Relaxed structures: Fm-3m BaF2(110) on Fm-3m HfO2(110)

2 cells of BaF2(110) on 3 of HfO2(110), with [001] along [1-1-2]; the film is strained by +0.2% and +0.2% in the plane and −0.1% along its normal. The learned potential PET-MAD placed the film on the substrate, for up to three pairs of terminations. DFT then relaxed up to 6 Å on each side of the interface, with the rest of the substrate held and the rest of the film rigid, and the same atoms of each slab alone.

The strained slab of Fm-3m BaF2(110) alone (18 Ba and 36 F atoms), relaxed in r2SCAN+rVV10:
54
Lattice="3.5624 5.0379 0 -7.1247 5.0379 0 0 0 30.72" pbc="T T F"
F -0.881 2.793 6.715
F 0.777 5.138 6.718
F -4.443 5.313 6.713
F -2.785 7.657 6.72
Ba 1.729 2.706 6.784
Ba -1.833 5.226 6.784
Ba -1.832 1.447 8.766
F 0.845 1.455 8.838
Ba -5.394 3.967 8.766
F -2.717 3.976 8.838
F 2.615 3.959 8.839
F -0.946 6.479 8.838
F -0.941 2.707 11
Ba 1.732 2.708 11.03
F -4.504 5.226 11
Ba -1.831 5.226 11.03
F 0.843 5.23 11
F -2.72 7.749 11
Ba -1.831 1.448 13.188
F 0.841 1.448 13.188
Ba -5.393 3.967 13.188
F -2.721 3.967 13.188
F 2.622 3.967 13.188
F -0.94 6.486 13.188
F -0.94 2.708 15.362
Ba 1.732 2.708 15.362
F -4.503 5.227 15.362
Ba -1.831 5.227 15.362
F 0.841 5.227 15.362
F -2.721 7.746 15.362
Ba -1.831 1.448 17.536
F 0.841 1.448 17.536
Ba -5.393 3.967 17.536
F -2.721 3.967 17.536
F 2.622 3.967 17.536
F -0.94 6.486 17.536
F -0.942 2.707 19.731
Ba 1.731 2.708 19.698
F -4.505 5.226 19.731
Ba -1.831 5.227 19.698
F 0.845 5.233 19.731
F -2.717 7.752 19.731
F 0.847 1.457 21.89
F -2.715 3.976 21.89
F 2.618 3.962 21.888
F -0.945 6.481 21.888
Ba -1.83 1.448 21.971
Ba -5.393 3.967 21.971
Ba 1.732 2.706 23.94
Ba -1.83 5.225 23.94
F -0.872 2.802 24.029
F 0.772 5.127 24.017
F -4.434 5.321 24.029
F -2.79 7.646 24.017
